Relaxed structures: amorphous Ge44Sb20Te30Se6

A learned potential made each cell by melting and quenching, and DFT then relaxed it at 0 K.

A cell of the glass, with its volume free (44 Ge, 20 Sb, 6 Se and 30 Te atoms), relaxed in r2SCAN+rVV10:
100
Lattice="14.447 0 0 0 14.447 0 0 0 14.447" pbc="T T T"
Sb 10.772 6.106 0.024
Ge 5.811 3.419 0.119
Te 4.738 9.809 0.481
Ge 1.067 6.466 0.719
Ge 8.102 2.771 1.036
Ge 11.907 2.148 1.054
Ge 1.992 2.292 1.054
Te 11.117 13.993 1.118
Te 5.015 13.872 1.372
Sb 8.04 0.052 1.475
Sb 13.151 5.314 1.589
Sb 4.959 5.279 1.88
Sb 11.668 10.12 1.873
Te 0.193 10.241 1.881
Te 8.533 10.723 2.012
Ge 2.182 4.56 2.224
Ge 9.364 6.34 2.25
Te 1.856 0.266 2.706
Ge 6.99 7.019 2.733
Ge 0.801 7.802 2.841
Ge 6.193 9.405 2.756
Ge 9.073 4.024 2.985
Ge 11.054 7.847 3.366
Ge 12.484 13.79 3.481
Sb 11.538 3.134 3.551
Ge 14.323 1.588 3.924
Sb 13.251 6.639 4.219
Se 11.756 11.438 4.243
Te 8.118 0.541 4.325
Te 2.998 7.911 4.26
Ge 10.712 0.79 4.541
Sb 5.077 4.102 4.54
Ge 9.364 10.924 4.495
Te 1.289 3.832 4.753
Te 2.037 12.001 4.835
Te 5.772 12.091 4.858
Ge 7.696 3.832 4.981
Sb 6.796 6.37 5.364
Te 9.67 8.495 5.527
Ge 5.917 9.44 5.79
Te 4.362 1.076 5.862
Ge 1.924 9.622 5.928
Te 0.086 0.267 6.283
Sb 8.217 12.607 6.277
Ge 3.898 13.043 6.458
Sb 12.85 4.351 6.881
Ge 2.254 2.301 7.037
Te 14.128 8.721 7.023
Ge 9.034 3.505 7.058
Te 10.477 1.081 7.203
Ge 11.644 10.175 7.415
Ge 13.016 1.847 7.744
Te 3.886 9.446 7.712
Te 7.665 10.188 7.766
Te 4.116 4.423 8.149
Te 2.135 6.43 8.073
Sb 10.574 5.665 8.305
Te 12.334 12.68 8.53
Ge 3.665 11.9 8.7
Ge 0.115 5.067 8.814
Sb 0.793 12.078 8.799
Te 7.268 2.796 8.902
Te 6.929 7.266 9.408
Se 10.735 9.325 9.532
Te 3.456 0.751 9.555
Se 7.445 13.382 9.644
Ge 12.751 6.359 9.849
Ge 5.864 11.502 9.857
Ge 13.959 1.475 10.059
Ge 3.443 3.284 10.48
Sb 9.406 3.857 10.472
Ge 1.185 14.142 10.49
Ge 0.905 3.523 10.572
Ge 12.773 8.711 10.64
Ge 14.413 10.581 10.847
Ge 6.398 9.308 10.996
Ge 11.499 12.931 11.021
Ge 7.342 5.463 11.261
Te 11.756 1.104 11.422
Ge 9.037 12.584 11.353
Ge 5.895 0.287 11.495
Se 12.309 4.923 11.751
Se 4.941 12.464 12.085
Ge 5.263 4.318 12.168
Te 1.883 9.567 12.244
Te 3.563 6.33 12.267
Te 8.505 10.191 12.357
Ge 12.994 11.667 12.565
Se 1.824 13.517 12.723
Te 8.372 0.155 12.871
Sb 0.177 4.636 12.888
Ge 5.359 8.131 12.944
Sb 12.091 9.198 13.211
Te 7.576 6.823 13.533
Sb 10.128 3.306 13.837
Sb 4.159 1.383 14.01
Sb 14.187 1.834 14.007
Ge 0.172 8.632 14.04
Ge 6.42 11.981 14.067
Sb 14.244 13.226 14.338

A cell of the glass, with its volume free (44 Ge, 20 Sb, 6 Se and 30 Te atoms), relaxed in r2SCAN+rVV10:
100
Lattice="14.352 0 0 0 14.352 0 0 0 14.352" pbc="T T T"
Te 1.856 8.553 0.073
Te 7.244 4.502 0.202
Sb 13.231 0.332 0.297
Sb 3.115 1.714 0.425
Sb 0.402 2.772 0.378
Ge 0.386 6.321 0.426
Te 6.305 0.814 0.537
Ge 12.395 9.622 0.504
Ge 0.491 12.568 0.542
Sb 9.811 10.325 0.776
Ge 2.775 13.438 0.835
Sb 9.164 0.167 1.14
Sb 11.418 3.74 1.085
Ge 12.526 7.292 1.135
Te 8.113 8.195 1.949
Ge 13.732 11.016 2.079
Te 6.165 11.425 2.077
Ge 9.02 4.211 2.157
Ge 11.824 0.618 2.633
Ge 2.249 8.192 2.638
Ge 6.189 2.163 2.904
Te 5.079 4.473 2.851
Te 1.298 5.73 2.891
Ge 4.093 12.974 2.931
Te 4.757 7.917 3.218
Ge 12.181 12.567 3.218
Ge 9.391 6.407 3.318
Ge 10.119 11.223 3.285
Te 0.014 1.25 3.435
Ge 11.688 7.379 3.55
Se 8.404 2.458 3.741
Ge 1.013 10.034 3.772
Sb 7.976 12.627 3.985
Ge 4.848 0.617 4.326
Ge 2.922 11.467 4.527
Te 11.423 3.755 4.785
Ge 10.768 9.37 4.775
Se 2.878 1.856 4.889
Ge 3.493 4.268 5.032
Ge 4.568 9.716 5.067
Sb 13.562 6.379 5.226
Se 8.232 6.262 5.437
Ge 13.072 12.481 5.471
Ge 0.023 8.941 5.758
Te 6.817 10.754 5.866
Sb 13.432 2.088 6.046
Te 11.299 0.068 6.166
Ge 12.403 10.31 6.389
Sb 9.245 8.315 6.713
Ge 5.073 0.035 6.759
Ge 0.449 13.797 6.78
Te 5.528 3.915 6.935
Te 3.053 12.546 7.029
Sb 10.174 4.317 7.251
Ge 4.09 8.71 7.27
Sb 11.662 6.811 7.536
Te 1.305 4.884 7.703
Te 9.265 12.008 7.813
Ge 4.773 6.334 7.923
Te 1.54 9.016 7.959
Ge 7.048 13.442 8.088
Ge 4.257 1.985 8.292
Sb 1.589 2.266 8.547
Ge 13.029 10.254 8.831
Te 8.132 1.387 8.939
Te 12.048 2.87 8.929
Ge 10.908 14.294 8.922
Se 6.901 6.885 8.977
Te 13.643 12.905 9.064
Sb 5.948 9.63 9.253
Sb 2.919 6.15 9.828
Te 5.583 12.487 10.057
Ge 11.966 6.671 10.238
Sb 10.998 10.754 10.614
Ge 4.907 2.285 10.702
Te 9.023 4.534 10.719
Se 1.945 14.289 10.756
Te 9.924 8.182 10.945
Ge 2.727 11.949 10.993
Ge 4.756 4.67 11.213
Te 4.058 8.687 11.212
Ge 11.75 4.344 11.301
Ge 6.795 6.112 11.326
Te 14.071 7.829 11.319
Sb 7.038 0.927 11.603
Te 0.759 3.143 11.746
Ge 2.964 1.635 12.096
Sb 11.714 0.368 12.223
Ge 12.833 9.887 12.434
Te 0.154 11.927 12.362
Te 7.483 10.04 12.55
Ge 1.741 5.643 12.597
Ge 8.338 2.983 12.721
Sb 9.766 12.798 13.247
Sb 5.885 7.907 13.323
Se 3.946 4.873 13.487
Te 3.891 11.7 13.538
Ge 10.262 1.977 13.81
Ge 6.577 12.38 13.786
Te 10.828 6.068 13.907

A cell of the glass, with its volume free (44 Ge, 20 Sb, 6 Se and 30 Te atoms), relaxed in r2SCAN+rVV10:
100
Lattice="14.3793 0 0 0 14.3793 0 0 0 14.3793" pbc="T T T"
Ge 5.942 10.59 0.128
Ge 6.218 2.539 0.164
Te 14.132 9.45 0.212
Te 11.691 12.76 0.381
Sb 8.608 10.835 0.538
Ge 3.639 4.984 0.565
Ge 2.241 10.547 0.61
Sb 7.448 0.219 0.826
Te 4.803 12.869 0.842
Ge 9.976 4.393 0.943
Te 8.913 7.967 0.969
Te 2.732 1.355 1.256
Ge 5.133 8.536 1.263
Te 9.979 1.778 1.715
Ge 11.602 8.858 1.708
Te 0.921 12.672 1.822
Ge 4.604 3.177 1.937
Se 1.974 6.088 1.854
Se 12.568 6.739 2.164
Te 13.762 3.352 2.518
Te 7.047 5.08 2.612
Sb 2.894 8.799 2.693
Ge 10.49 5.796 3.073
Sb 7.025 7.872 3.124
Te 8.2 11.083 3.379
Sb 13.224 0.745 3.495
Ge 4.763 13.114 3.527
Ge 2.516 14.267 3.46
Sb 0.011 10.673 3.723
Sb 7.172 0.017 3.777
Ge 10.547 9.812 3.975
Ge 4.929 4.438 4.167
Ge 3.934 10.865 4.312
Sb 1.571 3.773 4.476
Te 11.997 11.94 4.63
Ge 11.702 4.232 4.787
Ge 1.014 1.161 5.08
Te 6.395 2.393 5.241
Ge 8.743 6.777 5.207
Te 11.15 1.61 5.255
Te 13.429 7.473 5.473
Te 1.819 11.7 5.692
Ge 13.877 4.851 5.883
Te 2.554 7.277 5.977
Ge 4.107 1.169 6.141
Se 9.769 8.887 6.232
Te 5.767 10.243 6.205
Te 6.467 6.043 6.671
Te 10.15 4.825 6.875
Ge 4.769 7.921 7.062
Te 3.474 3.575 7.192
Te 9.256 13.168 7.184
Ge 0.339 0.949 7.51
Ge 11.548 7.515 7.492
Ge 0.769 8.739 7.475
Ge 13.233 12.166 7.514
Ge 12.268 1.493 7.683
Te 5.856 14.031 7.65
Ge 14.033 4.726 8.341
Ge 11.453 13.654 8.474
Ge 5.443 11.497 8.697
Ge 11.841 3.691 8.909
Te 12.336 10.019 8.91
Sb 1.454 2.853 9.02
Ge 8.054 11.612 8.954
Te 0.88 13.291 9.061
Ge 0.511 6.896 9.237
Te 8.862 7.352 9.23
Se 2.619 10.073 9.264
Ge 4.102 8.237 9.39
Sb 7.889 2.861 9.569
Ge 9.742 9.848 9.575
Ge 6.69 0.519 10.085
Sb 2.817 6.161 10.416
Sb 5.798 4.589 10.562
Te 6.186 8.99 10.793
Ge 10.724 13.648 10.841
Te 4.317 0.574 11.248
Te 13.293 2.131 11.162
Te 13.456 7.691 11.273
Sb 8.171 12.929 11.295
Sb 10.976 5.204 11.477
Ge 9.218 3.179 11.83
Ge 9.042 7.056 11.864
Sb 5.062 11.252 12.024
Ge 10.886 1.371 12.05
Sb 2.305 10.361 12.072
Te 9.954 9.537 12.226
Sb 12.59 12.168 12.154
Sb 0.374 14.168 12.185
Ge 4.86 2.834 12.417
Ge 2.765 7.717 12.587
Ge 6.882 5.981 12.683
Se 2.689 3.763 13.009
Sb 0.47 6.843 13.724
Ge 8.004 4.075 13.841
Ge 4.802 6.87 13.843
Se 11.876 4.661 13.855
Sb 14.275 2.044 14.093
Ge 11.774 0.956 14.322

A cell of the glass, with its volume free (44 Ge, 20 Sb, 6 Se and 30 Te atoms), relaxed in r2SCAN+rVV10:
100
Lattice="14.3585 0 0 0 14.3585 0 0 0 14.3585" pbc="T T T"
Ge 0.426 4.208 0.073
Sb 1.79 12.569 0.387
Te 8.455 2.787 0.526
Sb 12.338 5.235 0.522
Ge 9.506 5.847 0.642
Sb 9.215 11.851 0.609
Ge 10.221 8.315 0.678
Sb 12.763 9.243 0.844
Ge 4.642 1.222 0.987
Ge 11.942 0.916 1.233
Ge 7.087 0.557 1.334
Ge 6.554 12.181 1.355
Te 0.029 0.095 1.913
Se 4.622 5.009 1.962
Te 5.479 9.374 2.109
Te 7.422 6.519 2.239
Ge 3.437 2.933 2.323
Ge 12.129 3.184 2.309
Ge 1.25 3.979 2.306
Te 1.725 10.316 2.305
Ge 13.087 7.073 2.385
Te 3.547 13.544 2.403
Se 12.369 11.166 2.608
Ge 9.07 8.461 2.853
Te 10.309 13.977 2.852
Sb 1.159 6.441 3.453
Ge 4.019 10.98 3.766
Se 7.076 12.204 3.832
Ge 14.007 3.185 3.95
Te 10.177 4.006 3.941
Te 6.922 1.33 3.956
Ge 7.298 9.845 3.971
Ge 0.136 11.687 4.023
Sb 11.104 7.489 4.228
Ge 9.514 1.471 4.514
Sb 7.159 4.357 4.642
Sb 3.69 2.08 4.838
Sb 0.935 1.241 5.244
Sb 11.523 10.182 5.169
Te 3.732 4.923 5.279
Se 14.027 5.214 5.27
Sb 14.241 9.295 5.402
Te 4.057 8.483 5.901
Te 12.327 13.788 5.978
Te 2.608 12.829 6.191
Ge 6.64 9.067 6.333
Te 7.929 6.542 6.565
Ge 10.656 6.428 6.757
Ge 10.415 1.225 6.899
Te 8.746 12.609 6.988
Te 7.759 2.914 7.161
Te 11.999 3.306 7.348
Ge 6.746 0.297 7.383
Ge 1.503 2.355 7.64
Ge 2.613 4.668 7.619
Ge 6.616 11.253 7.705
Ge 0.577 10.142 7.79
Te 10.905 9.002 7.914
Ge 3.04 9.667 8.044
Ge 4.186 11.88 8.163
Ge 0.934 12.537 8.268
Ge 13.187 13.837 8.416
Se 13.732 6.453 8.463
Sb 3.627 1.058 8.656
Ge 13.723 1.924 8.814
Te 5.058 4.698 8.919
Ge 13.297 8.731 9.125
Ge 1.606 6.246 9.22
Ge 7.077 8.118 9.207
Ge 9.862 0.803 9.431
Se 7.474 0.509 9.76
Sb 11.114 12.787 9.843
Ge 3.099 8.094 9.931
Te 6.942 10.59 10.236
Sb 2.748 13.161 10.241
Ge 5.212 6.924 10.427
Te 9.245 7.027 10.554
Sb 3.942 2.884 10.883
Ge 1.684 4.452 10.901
Ge 13.963 3.14 10.962
Ge 10.158 9.692 11.072
Te 11.764 4.51 11.214
Ge 10.299 2.379 11.434
Sb 12.758 8.574 11.736
Ge 2.315 9.274 11.982
Te 0.164 10.78 11.966
Sb 5.333 12.933 12.023
Te 12.832 13.561 11.999
Sb 7.812 3.15 12.15
Ge 8.252 5.778 12.733
Te 8.837 13.574 12.801
Te 3.452 0.533 13.1
Ge 2.199 5.269 13.148
Sb 5.806 6.873 13.063
Ge 11.013 0.713 13.192
Te 14.346 1.94 13.228
Te 4.164 10.711 13.293
Te 8.605 9.562 13.372
Sb 4.68 4.346 13.807
Te 2.01 7.689 14.034

A cell of the glass, with its volume free (44 Ge, 20 Sb, 6 Se and 30 Te atoms), relaxed in r2SCAN+rVV10:
100
Lattice="14.4321 0 0 0 14.4321 0 0 0 14.4321" pbc="T T T"
Te 5.065 3.984 0.071
Ge 12.76 7.84 0.063
Ge 0.19 4.488 0.459
Ge 10.667 10.855 0.478
Ge 12.458 5.553 0.77
Te 4.813 14.317 1.3
Te 8.236 1.526 1.408
Sb 4.175 10.242 1.466
Te 1.784 11.707 1.615
Se 13.717 9.123 1.873
Ge 10.473 2.794 2.087
Ge 6.545 3.405 2.148
Te 12.417 1.061 2.244
Ge 2.343 14.269 2.385
Sb 5.994 12.146 2.635
Te 1.154 3.727 2.737
Se 7.84 5.37 2.736
Ge 10.316 10.083 2.92
Te 7.986 8.953 3.047
Ge 12.136 6.007 3.142
Ge 12.088 8.476 3.596
Sb 4.522 2.58 3.729
Te 4.073 5.534 3.677
Se 13.476 12.518 3.728
Sb 1.935 9.279 4.015
Ge 14.154 5.272 4.297
Sb 10.445 4.323 4.35
Ge 13.714 0.384 4.62
Te 7.305 0.521 4.766
Sb 6.59 6.304 4.849
Te 9.913 12.036 4.752
Ge 4.684 12.144 4.989
Te 2.704 13.804 5.089
Ge 7.572 10.53 5.241
Ge 0.96 7.064 5.409
Sb 0.389 11.234 5.551
Ge 12.852 9.442 5.791
Te 4.177 9.698 5.826
Te 9.793 6.869 6.024
Te 11.343 0.734 6.098
Sb 12.764 3.68 6.06
Sb 8.424 2.632 6.332
Ge 4.677 2.847 6.397
Sb 3.154 5.967 6.409
Ge 6.018 13.536 6.538
Se 2.371 3.512 6.763
Ge 6.498 4.458 6.85
Ge 10.966 10.715 6.839
Ge 13.727 7.6 7.15
Te 8.843 9.209 7.443
Sb 0.592 0.465 7.626
Ge 4.84 0.827 7.792
Sb 11.759 5.812 7.879
Te 7.739 12.417 8.173
Se 5.401 7.404 8.629
Ge 10.86 0.315 8.651
Ge 8.701 1.558 8.774
Ge 11.236 12.315 8.828
Ge 7.292 5.759 8.938
Te 1.097 8.437 8.933
Te 13.94 12.501 8.926
Ge 2.884 14.38 8.934
Sb 14.245 2.757 9.248
Sb 3.056 11.688 9.183
Ge 6.354 1.466 9.64
Ge 0.964 5.722 9.558
Te 9.909 3.641 9.787
Te 11.741 8.841 10.25
Sb 5.878 11.697 10.228
Ge 6.155 8.954 10.279
Ge 11.948 1.846 10.391
Te 5.885 3.93 10.504
Ge 14.171 9.761 10.898
Ge 2.98 0.97 11.138
Ge 10.939 11.212 11.076
Ge 13.569 14.006 11.156
Te 13.292 5.654 11.251
Te 8.385 8.066 11.262
Ge 1.543 2.962 11.386
Sb 2.862 5.292 11.503
Ge 8.542 11.708 11.523
Te 9.056 14.321 11.768
Te 5.443 0.414 11.923
Sb 2.259 11.322 12.027
Ge 1.429 13.822 12.097
Ge 14.227 7.77 12.516
Te 4.828 8.595 12.575
Ge 12 2.153 12.91
Ge 7.122 3.027 12.969
Sb 12.563 12.16 13.078
Ge 0.007 2.596 13.299
Sb 4.865 11.392 13.323
Te 8.827 5.217 13.352
Ge 7.444 8.319 13.776
Te 1.746 6.478 13.934
Sb 10.862 14.345 14
Te 8.102 11.224 14.094
Se 10.51 8.546 14.208
Ge 10.84 3.951 14.312
Te 0.71 0.321 14.401

A cell of the glass, with its volume free (44 Ge, 20 Sb, 6 Se and 30 Te atoms), relaxed in r2SCAN+rVV10:
100
Lattice="14.4207 0 0 0 14.4207 0 0 0 14.4207" pbc="T T T"
Te 5.807 3.087 0.166
Ge 9.4 4.03 0.281
Ge 12.222 7.937 0.414
Ge 6.315 13.238 0.354
Te 1.316 8.875 0.471
Se 5.592 10.877 0.891
Te 0.907 1.214 1.131
Ge 11.413 1.29 1.128
Ge 3.796 4.423 1.137
Ge 7.348 5.291 1.057
Ge 13.186 5.603 1.127
Ge 7.544 9.49 1.077
Se 10.037 7.038 1.155
Ge 14 10.923 1.341
Te 9.814 10.89 1.386
Sb 11.378 3.851 2.066
Ge 8.736 13.221 2.111
Te 4.7 6.646 2.195
Ge 1.863 3.375 2.308
Te 1.768 12.225 2.402
Ge 6.863 1.966 2.549
Se 0.614 5.397 2.646
Te 5.134 14.191 2.628
Sb 11.162 13.927 3.154
Se 8.148 4.776 3.391
Te 7.351 8.734 3.628
Ge 1.917 9.837 3.787
Sb 10.15 9.077 3.924
Te 13.611 9.615 3.9
Ge 7.029 12.712 4.051
Ge 6.085 5.601 4.266
Te 9.496 1.317 4.479
Ge 2.645 2.895 4.661
Te 5.301 3.067 4.651
Ge 11.184 3.312 4.713
Te 13.53 2.097 4.834
Te 2.823 6.986 5.095
Sb 5.274 10.569 5.333
Ge 12.811 11.887 5.355
Te 2.692 0.414 5.544
Sb 10.007 11.449 5.539
Te 12.909 6.324 5.735
Sb 9.358 7.06 6.223
Ge 2.383 4.726 6.334
Te 6.999 14.273 6.283
Te 2.414 10.776 6.383
Ge 6.718 6.614 6.508
Ge 10.772 4.839 6.681
Ge 5.395 8.567 7.208
Ge 13.343 1.423 7.347
Te 8.228 3.091 7.312
Ge 0.247 5.285 7.365
Ge 2.903 8.29 7.398
Te 13.426 10.179 7.447
Ge 6.22 12.125 7.421
Te 11.043 0.069 7.502
Sb 0.852 14.021 7.581
Ge 9.959 10.6 8.097
Ge 4.434 1.3 8.229
Ge 6.597 4.877 8.298
Te 3.889 4.172 8.486
Ge 13.64 3.5 8.643
Ge 10.124 8.129 8.564
Sb 0.489 7.543 8.772
Ge 7.728 11.097 9.043
Ge 11.502 4.597 9.076
Te 4.256 12.745 9.054
Ge 8.574 1.209 9.246
Ge 11.191 12.486 9.269
Ge 6.366 9.085 9.41
Ge 12.164 6.981 9.542
Sb 13.756 11.924 9.612
Te 2.114 0.748 9.853
Ge 8.271 7.778 10.154
Te 6.099 1.795 10.558
Sb 10.548 2.785 10.81
Sb 0.611 3.004 10.832
Te 7.561 5.337 10.785
Te 2.435 10.434 10.9
Ge 5.628 13.693 11.151
Sb 1.021 6.47 11.335
Sb 12.926 1.025 11.351
Sb 5.092 9.938 11.625
Sb 7.722 12.008 11.594
Te 10.197 13.373 11.559
Sb 3.88 6.016 11.783
Sb 13.086 10.601 12.148
Sb 11.489 7.153 12.167
Sb 9.404 9.075 12.166
Ge 0.818 8.942 12.319
Ge 10.823 4.6 12.771
Se 4.8 7.964 13.238
Te 4.046 13.976 13.199
Sb 13.44 4.263 13.283
Te 0.241 12.706 13.29
Se 2.418 5.167 13.759
Ge 13.222 1.729 13.962
Ge 8.096 7.486 14.007
Te 9.104 1.404 14.229
Ge 2.577 11.412 14.215
